Relaxed crystal structures

SrMg9Ag2 (I41/amd), relaxed in r2SCAN:
{"group": "I4_1/amd", "origin": 2, "cell": {"a": 12.055, "c": 7.737}, "sites": [["Sr", "4a", 0, 0.75, 0.125], ["Mg", "4b", 0, 0.25, 0.375], ["Mg", "32i", 0.1234, 0.0492, 0.1903], ["Ag", "8d", 0, 0, 0.5]]}

SrMg9Au2 (I41/amd), relaxed in r2SCAN:
{"group": "I4_1/amd", "origin": 2, "cell": {"a": 11.926, "c": 7.675}, "sites": [["Sr", "4a", 0, 0.75, 0.125], ["Mg", "4b", 0, 0.25, 0.375], ["Mg", "32i", 0.1233, 0.0503, 0.1923], ["Au", "8d", 0, 0, 0.5]]}

SrMg2Cd9 (I41/amd), relaxed in r2SCAN:
{"group": "I4_1/amd", "origin": 2, "cell": {"a": 11.952, "c": 7.732}, "sites": [["Sr", "4a", 0, 0.75, 0.125], ["Mg", "8d", 0, 0, 0.5], ["Cd", "4b", 0, 0.25, 0.375], ["Cd", "32i", 0.1209, 0.0443, 0.1771]]}

SrHg2Cd9 (I41/amd), relaxed in r2SCAN:
{"group": "I4_1/amd", "origin": 2, "cell": {"a": 12.028, "c": 7.718}, "sites": [["Sr", "4a", 0, 0.75, 0.125], ["Hg", "8d", 0, 0, 0.5], ["Cd", "4b", 0, 0.25, 0.375], ["Cd", "32i", 0.1208, 0.0474, 0.1722]]}

SrRh2Zn9 (I41/amd), relaxed in r2SCAN:
{"group": "I4_1/amd", "origin": 2, "cell": {"a": 10.518, "c": 6.941}, "sites": [["Sr", "4a", 0, 0.75, 0.125], ["Rh", "8d", 0, 0, 0.5], ["Zn", "4b", 0, 0.25, 0.375], ["Zn", "32i", 0.1231, 0.0419, 0.1876]]}

CaAg2Zn9 (I41/amd), relaxed in r2SCAN:
{"group": "I4_1/amd", "origin": 2, "cell": {"a": 10.643, "c": 6.921}, "sites": [["Ca", "4a", 0, 0.75, 0.125], ["Ag", "8d", 0, 0, 0.5], ["Zn", "4b", 0, 0.25, 0.375], ["Zn", "32i", 0.1214, 0.0402, 0.1754]]}

SrMg2Cd9 (I41/amd), relaxed in PBEsol:
{"group": "I4_1/amd", "origin": 2, "cell": {"a": 11.822, "c": 7.666}, "sites": [["Sr", "4a", 0, 0.75, 0.125], ["Mg", "8d", 0, 0, 0.5], ["Cd", "4b", 0, 0.25, 0.375], ["Cd", "32i", 0.1208, 0.0444, 0.1766]]}
